Relaxed point defects in Ba3Ru2O9 (R-3m)

Each is one defect in a periodic cell, named by the atoms that it adds and removes. Nearby atoms may have rearranged, and its site needn't be the most stable one. Unless it was free, the lattice is the bulk crystal's, which may come from another functional.

One O vacancy (Ba12O35Ru8, net moment 0.2 μB), relaxed in r2SCAN:
55
Lattice="-5.6883 3.2866 -6.8744 0 -6.5732 13.7487 0 9.8559 -0.0019" pbc="T T T"
Ru -5.501 6.693 -5.563
O -4.184 2.441 -4.695
O -4.258 7.459 -4.597
Ba -2.845 8.148 -2.389
O -4.363 5.773 -2.226
O -4.291 10.732 -2.239
O -2.907 3.224 -2.147
Ru -2.968 1.583 -1.324
Ru -5.681 6.603 -1.235
O -2.796 9.725 -0.172
Ba -2.867 5 -0.029
O -1.346 7.31 0.025
O -4.228 7.397 -0.025
O -5.668 4.978 0.061
O -3.627 2.36 0.164
Ru -2.829 8.228 1.195
O -0.294 1.764 1.821
O -4.181 -0.788 2.125
O -4.323 4.014 2.099
O -1.298 4.148 2.1
O -1.501 -0.811 2.153
O -2.868 6.689 2.18
Ba -5.653 6.654 2.422
Ba -0.028 6.665 2.453
Ba -2.878 1.639 2.585
Ba -5.609 0.043 4.276
Ba -0.063 0.099 4.341
Ba -2.8 4.94 4.419
O -5.687 4.905 4.64
O -4.322 2.517 4.692
O -1.354 2.502 4.683
O -0.005 4.886 4.701
O -4.22 7.461 4.732
O -1.499 7.454 4.655
O -2.846 -0.07 4.762
Ru -5.686 3.343 5.59
Ru -2.834 -1.67 5.656
O -1.016 -0.749 6.755
Ba -2.8 1.7 6.808
O -4.28 4.034 6.89
O -1.404 4.101 6.885
Ba -5.6 6.466 6.874
Ba -0.009 6.53 6.905
O -2.777 6.57 6.861
O -4.02 -0.847 7.068
Ru -2.819 4.889 8.115
Ru -0.111 0.089 8.174
O -0.034 -1.534 9.039
O -1.452 -4.156 9.068
O -1.448 0.779 9.077
O -2.801 3.349 9.109
Ba -2.797 -1.775 9.373
O -1.349 -0.776 11.55
O -1.311 -5.385 11.905
O -0.09 -2.123 13.581
